Relaxed structures: Fm-3m Au(111) on I-42m Zr3GeO8(101)

8 cells of Au(111) on 2 of Zr3GeO8(101), with [1-21] along [010]; the film is strained by −0.3% and −0.5% in the plane and +0.6% along its normal. The learned potential PET-MAD placed the film on the substrate, for up to three pairs of terminations. DFT then relaxed up to 6 Å on each side of the interface, with the rest of the substrate held and the rest of the film rigid, and the same atoms of each slab alone.

The interface (Au40Ge8O64Zr24), relaxed in r2SCAN+rVV10:
136
Lattice="5.0088 0 0 0 11.5923 0 0 0 43.2" pbc="T T F"
O 1.464 1.524 6.891
O 3.969 7.32 6.891
O 0.948 4.842 7.225
O 3.452 10.638 7.225
Zr 0.29 3.009 7.555
Zr 2.795 8.805 7.555
O 3.689 4.409 8.228
O 1.185 10.205 8.228
Zr 2.461 0.457 8.258
Zr 4.965 6.253 8.258
O 4.074 1.756 8.721
O 1.57 7.552 8.721
O 1.435 2.845 9.182
O 3.939 8.641 9.182
Ge 2.606 4.138 9.582
Ge 0.102 9.935 9.582
O 1.526 0.383 10.149
O 1.478 5.363 10.139
O 4.031 6.179 10.149
O 3.982 11.159 10.139
Zr 4.998 1.646 10.66
Zr 2.494 7.442 10.66
O 3.621 3.606 10.912
O 1.116 9.402 10.912
O 0.963 3.163 11.689
O 3.467 8.959 11.689
Zr 0.015 5.104 11.816
Zr 2.519 10.9 11.816
O 3.488 1.228 11.968
O 0.983 7.024 11.968
O 1.069 0.769 12.693
O 3.573 6.565 12.693
Zr 2.504 2.743 12.932
Zr 0 8.539 12.932
O 4.023 4.027 13.41
O 1.519 9.823 13.41
O 1.435 4.875 13.502
O 3.94 10.671 13.502
Ge 0 0.386 14.062
Ge 2.504 6.182 14.062
O 3.94 1.693 14.621
O 1.435 7.489 14.621
O 1.519 2.541 14.713
O 4.023 8.337 14.713
Zr 0 3.825 15.191
Zr 2.504 9.621 15.191
O 1.069 0.003 15.431
O 3.573 5.799 15.431
O 0.986 5.339 16.15
O 3.49 11.135 16.15
Zr 2.504 1.468 16.32
Zr 0 7.264 16.32
O 3.49 3.392 16.491
O 0.986 9.188 16.491
O 1.069 2.933 17.21
O 3.573 8.729 17.21
Zr 2.504 4.907 17.45
Zr 0 10.703 17.45
O 1.519 0.395 17.927
O 4.023 6.191 17.927
O 3.94 1.243 18.02
O 1.435 7.039 18.02
Ge 0 2.55 18.579
Ge 2.504 8.346 18.579
O 3.938 3.846 19.14
O 1.431 9.636 19.144
O 1.512 4.742 19.256
O 4.019 10.537 19.258
Zr 2.484 0.235 19.718
Zr 4.989 6.037 19.721
O 1.156 2.147 19.847
O 3.659 7.949 19.857
O 3.532 1.723 20.735
Zr 2.487 3.635 20.822
O 1.022 7.515 20.762
Zr 4.988 9.427 20.835
O 3.501 5.528 21.018
O 1 11.31 21.022
O 1.074 5.064 21.829
O 3.568 10.868 21.819
Zr 4.956 1.122 22.069
Zr 2.458 6.915 22.098
O 1.411 2.508 22.291
O 3.895 8.334 22.34
O 3.706 3.561 22.758
O 1.203 9.354 22.776
Ge 0.019 4.683 23.225
Ge 2.524 10.487 23.224
O 1.611 0.344 23.696
O 4.122 6.136 23.681
O 4.096 1.233 23.844
O 1.583 7.014 23.879
Zr 2.417 2.263 24.003
Zr 4.93 8.064 24.038
O 1.068 3.936 24.43
O 3.562 9.796 24.469
Au 1.066 0.46 26.622
Au 3.57 10.603 26.643
Au 3.533 1.93 26.717
Au 1.017 3.363 26.717
Au 3.555 4.811 26.694
Au 1.069 6.283 26.68
Au 3.578 7.649 26.716
Au 1.049 9.139 26.68
Au 4.369 0.414 29.027
Au 1.879 10.595 29.039
Au 1.845 1.891 29.069
Au 4.37 3.338 29.088
Au 1.872 4.805 29.067
Au 4.387 6.234 29.093
Au 1.883 7.702 29.087
Au 4.381 9.151 29.081
Au 2.718 0.442 31.433
Au 0.213 1.891 31.433
Au 2.718 3.34 31.433
Au 0.213 4.789 31.433
Au 2.718 6.238 31.433
Au 0.213 7.687 31.433
Au 2.718 9.136 31.433
Au 0.213 10.585 31.433
Au 1.046 0.437 33.82
Au 3.55 1.886 33.82
Au 1.046 3.335 33.82
Au 3.55 4.784 33.82
Au 1.046 6.233 33.82
Au 3.55 7.682 33.82
Au 1.046 9.131 33.82
Au 3.55 10.58 33.82
Au 4.383 0.438 36.266
Au 1.879 1.887 36.266
Au 4.383 3.336 36.266
Au 1.879 4.785 36.266
Au 4.383 6.234 36.266
Au 1.879 7.683 36.266
Au 4.383 9.132 36.266
Au 1.879 10.581 36.266

The strained slab of Fm-3m Au(111) alone (Au40), relaxed in r2SCAN+rVV10:
40
Lattice="5.0088 0 0 0 11.5923 0 0 0 23.04" pbc="T T F"
Au 1.075 0.422 6.786
Au 3.579 1.871 6.787
Au 1.076 3.321 6.787
Au 3.581 4.77 6.786
Au 1.076 6.219 6.786
Au 3.58 7.668 6.786
Au 1.076 9.117 6.786
Au 3.58 10.566 6.786
Au 4.4 0.424 9.169
Au 1.895 1.873 9.169
Au 4.399 3.322 9.169
Au 1.895 4.771 9.168
Au 4.399 6.221 9.169
Au 1.895 7.669 9.169
Au 4.399 9.118 9.168
Au 1.895 10.567 9.168
Au 2.722 0.426 11.525
Au 0.218 1.875 11.525
Au 2.722 3.324 11.525
Au 0.218 4.773 11.525
Au 2.722 6.222 11.525
Au 0.218 7.671 11.525
Au 2.722 9.12 11.525
Au 0.218 10.569 11.525
Au 1.051 0.421 13.912
Au 3.555 1.87 13.912
Au 1.051 3.319 13.912
Au 3.555 4.768 13.912
Au 1.051 6.217 13.912
Au 3.555 7.666 13.912
Au 1.051 9.115 13.912
Au 3.555 10.565 13.912
Au 4.388 0.422 16.358
Au 1.883 1.871 16.358
Au 4.388 3.32 16.358
Au 1.883 4.769 16.358
Au 4.388 6.218 16.358
Au 1.883 7.667 16.358
Au 4.388 9.116 16.358
Au 1.883 10.565 16.358

The interface (Au40Ge8O64Zr24), relaxed in r2SCAN+rVV10:
136
Lattice="5.0088 0 0 0 11.5923 0 0 0 43.2" pbc="T T F"
O 3.509 4.927 6.914
O 1.005 10.723 6.914
Zr 2.336 0.657 7.501
O 4.05 1.69 7.471
Zr 4.84 6.453 7.501
O 1.545 7.486 7.471
O 1.604 2.637 7.685
O 4.109 8.433 7.685
Ge 2.518 4.108 8.118
Ge 0.013 9.904 8.118
O 1.154 5.179 8.632
O 3.659 10.975 8.632
O 1.376 0.505 9.189
O 3.88 6.301 9.189
Zr 4.896 1.923 9.252
Zr 2.392 7.719 9.252
O 3.584 3.72 9.523
O 1.079 9.516 9.523
O 0.989 3.226 10.411
O 3.494 9.022 10.411
Zr 4.998 5.121 10.633
Zr 2.494 10.917 10.633
O 3.561 1.243 10.656
O 1.056 7.04 10.656
O 1.225 0.784 11.642
O 3.729 6.58 11.642
Zr 2.47 2.7 11.721
Zr 4.975 8.496 11.721
O 4.023 4.027 12.197
O 1.519 9.823 12.197
O 1.435 4.875 12.29
O 3.94 10.671 12.29
Ge 0 0.386 12.849
Ge 2.504 6.182 12.849
O 3.94 1.693 13.408
O 1.435 7.489 13.408
O 1.519 2.541 13.501
O 4.023 8.337 13.501
Zr 0 3.825 13.978
Zr 2.504 9.621 13.978
O 1.069 0.003 14.218
O 3.573 5.799 14.218
O 0.986 5.339 14.937
O 3.49 11.135 14.937
Zr 2.504 1.468 15.108
Zr 0 7.264 15.108
O 3.49 3.392 15.278
O 0.986 9.188 15.278
O 1.069 2.933 15.997
O 3.573 8.729 15.997
Zr 2.504 4.907 16.237
Zr 0 10.703 16.237
O 1.519 0.395 16.715
O 4.023 6.191 16.715
O 3.94 1.243 16.807
O 1.435 7.039 16.807
Ge 0 2.55 17.366
Ge 2.504 8.346 17.366
O 3.94 3.857 17.925
O 1.435 9.653 17.925
O 1.519 4.705 18.018
O 4.023 10.501 18.018
Zr 2.504 0.193 18.495
Zr 0 5.989 18.495
O 1.069 2.167 18.735
O 3.573 7.963 18.735
O 3.495 1.699 19.457
O 0.989 7.499 19.465
Zr 2.513 3.629 19.609
Zr 0.007 9.424 19.616
O 3.466 5.566 19.744
O 0.968 11.36 19.757
O 1.096 5.118 20.517
O 3.601 10.912 20.529
Zr 4.999 1.271 20.778
Zr 2.497 7.063 20.783
O 1.527 2.551 21.236
O 3.98 3.365 21.299
O 4.029 8.345 21.251
O 1.465 9.176 21.318
Ge 0.063 4.633 21.864
Ge 2.562 10.444 21.88
O 1.423 0.149 22.304
O 3.905 5.904 22.27
O 4.064 1.151 22.694
O 1.56 6.951 22.706
Zr 2.486 2.482 23.065
Zr 4.993 8.291 23.081
O 1.202 4.316 23.169
O 3.691 10.119 23.192
Zr 2.702 5.703 23.962
Zr 0.188 11.513 23.974
O 3.522 3.883 24.1
O 0.994 9.703 24.093
O 1.417 1.546 24.468
O 3.953 7.265 24.459
Au 4.008 0.754 26.615
Au 3.998 3.698 26.601
Au 1.508 5.185 26.624
Au 1.473 2.249 26.664
Au 4.048 6.63 26.741
Au 1.526 8.044 26.716
Au 4.025 9.534 26.724
Au 1.537 10.894 26.756
Au 3.195 2.254 29.006
Au 0.692 3.675 29.005
Au 3.205 5.124 29.044
Au 0.682 0.812 29.072
Au 0.699 6.568 29.085
Au 3.203 8.043 29.084
Au 0.695 9.475 29.099
Au 3.198 10.961 29.103
Au 2.351 0.789 31.428
Au 4.856 2.238 31.428
Au 2.351 3.687 31.428
Au 4.856 5.136 31.428
Au 2.351 6.585 31.428
Au 4.856 8.034 31.428
Au 2.351 9.484 31.428
Au 4.856 10.933 31.428
Au 4.023 0.785 33.815
Au 1.519 2.233 33.815
Au 4.023 3.683 33.815
Au 1.519 5.132 33.815
Au 4.023 6.581 33.815
Au 1.519 8.03 33.815
Au 4.023 9.479 33.815
Au 1.519 10.928 33.815
Au 0.686 0.785 36.261
Au 3.19 2.234 36.261
Au 0.686 3.683 36.261
Au 3.19 5.132 36.261
Au 0.686 6.582 36.261
Au 3.19 8.03 36.261
Au 0.686 9.48 36.261
Au 3.19 10.929 36.261

The interface (Au40Ge8O64Zr24), relaxed in r2SCAN+rVV10:
136
Lattice="5.0088 0 0 0 11.5923 0 0 0 43.2" pbc="T T F"
O 1.061 2.664 6.847
O 3.565 8.46 6.847
Ge 2.06 3.693 7.784
Ge 4.564 9.489 7.784
O 1.581 5.371 7.969
O 4.086 11.168 7.969
O 1.59 0.328 8.052
O 4.095 6.124 8.052
Zr 0.092 1.469 8.387
O 3.669 3.428 8.406
Zr 2.596 7.265 8.387
O 1.165 9.224 8.406
O 1.115 3.191 9.356
O 3.619 8.987 9.356
Zr 4.99 5.171 9.516
Zr 2.485 10.967 9.516
O 3.522 1.213 9.812
O 1.017 7.009 9.812
O 1.047 0.801 10.489
O 3.552 6.597 10.489
Zr 2.562 2.693 10.786
Zr 0.058 8.489 10.786
O 4.063 4.005 11.13
O 1.558 9.801 11.13
O 1.45 4.852 11.33
O 3.954 10.649 11.33
Ge 4.995 0.372 11.849
Ge 2.491 6.168 11.849
O 3.94 1.693 12.414
O 1.435 7.489 12.414
O 1.519 2.541 12.506
O 4.023 8.337 12.506
Zr 0 3.825 12.984
Zr 2.504 9.621 12.984
O 1.069 0.003 13.223
O 3.573 5.799 13.223
O 0.986 5.339 13.942
O 3.49 11.135 13.942
Zr 2.504 1.468 14.113
Zr 0 7.264 14.113
O 3.49 3.392 14.284
O 0.986 9.188 14.284
O 1.069 2.933 15.003
O 3.573 8.729 15.003
Zr 2.504 4.907 15.242
Zr 0 10.703 15.242
O 1.519 0.395 15.72
O 4.023 6.191 15.72
O 3.94 1.243 15.812
O 1.435 7.039 15.812
Ge 0 2.55 16.372
Ge 2.504 8.346 16.372
O 3.94 3.857 16.931
O 1.435 9.653 16.931
O 1.519 4.705 17.023
O 4.023 10.501 17.023
Zr 2.504 0.193 17.501
Zr 0 5.989 17.501
O 1.069 2.167 17.741
O 3.573 7.963 17.741
O 3.49 1.707 18.459
O 0.986 7.503 18.459
Zr 2.504 3.632 18.63
Zr 0 9.428 18.63
O 3.49 5.556 18.801
O 0.986 11.353 18.801
O 1.025 5.072 19.47
O 3.539 10.883 19.482
Zr 0.039 1.306 19.748
Zr 2.546 7.099 19.744
O 1.539 2.571 20.247
O 4.042 8.363 20.242
O 3.914 3.432 20.393
O 1.408 9.241 20.406
Ge 4.932 4.818 20.826
Ge 2.438 10.618 20.837
O 1.304 0.272 21.381
O 3.869 1.056 21.447
O 3.766 6.034 21.367
O 1.322 6.832 21.405
Zr 2.543 2.506 22.092
Zr 0.054 8.332 22.095
O 0.96 4.298 22.205
O 3.496 10.104 22.197
Zr 4.782 0.21 23.099
O 3.395 4.164 23.139
Zr 2.254 6.009 23.061
O 0.934 9.994 23.125
O 1.123 1.899 23.415
O 3.62 7.68 23.399
O 1.185 7.596 23.788
O 3.712 1.774 23.877
Zr 0.001 3.463 24.073
Zr 2.511 9.234 24.07
O 1.222 5.025 24.612
O 3.78 10.716 24.619
Au 1.344 0.014 26.732
Au 3.834 1.503 26.668
Au 3.811 4.331 26.728
Au 1.296 5.801 26.696
Au 3.813 7.251 26.679
Au 1.366 8.711 26.715
Au 1.322 2.828 26.761
Au 3.901 10.167 26.785
Au 3.022 0.007 29.106
Au 0.499 1.425 29.133
Au 3.01 2.889 29.129
Au 0.509 4.342 29.124
Au 3.014 5.788 29.09
Au 0.531 7.203 29.07
Au 3.048 8.687 29.114
Au 0.529 10.118 29.126
Au 2.176 1.433 31.478
Au 4.681 2.882 31.478
Au 2.176 4.331 31.478
Au 4.681 5.78 31.478
Au 2.176 7.229 31.478
Au 4.681 8.678 31.478
Au 2.176 10.127 31.478
Au 4.681 11.576 31.478
Au 3.848 1.428 33.865
Au 1.344 2.877 33.865
Au 3.848 4.326 33.865
Au 1.344 5.775 33.865
Au 3.848 7.224 33.865
Au 1.344 8.673 33.865
Au 3.848 10.122 33.865
Au 1.344 11.571 33.865
Au 0.511 1.429 36.31
Au 3.016 2.878 36.31
Au 0.511 4.327 36.31
Au 3.016 5.776 36.31
Au 0.511 7.225 36.31
Au 3.016 8.674 36.31
Au 0.511 10.123 36.31
Au 3.016 11.572 36.31
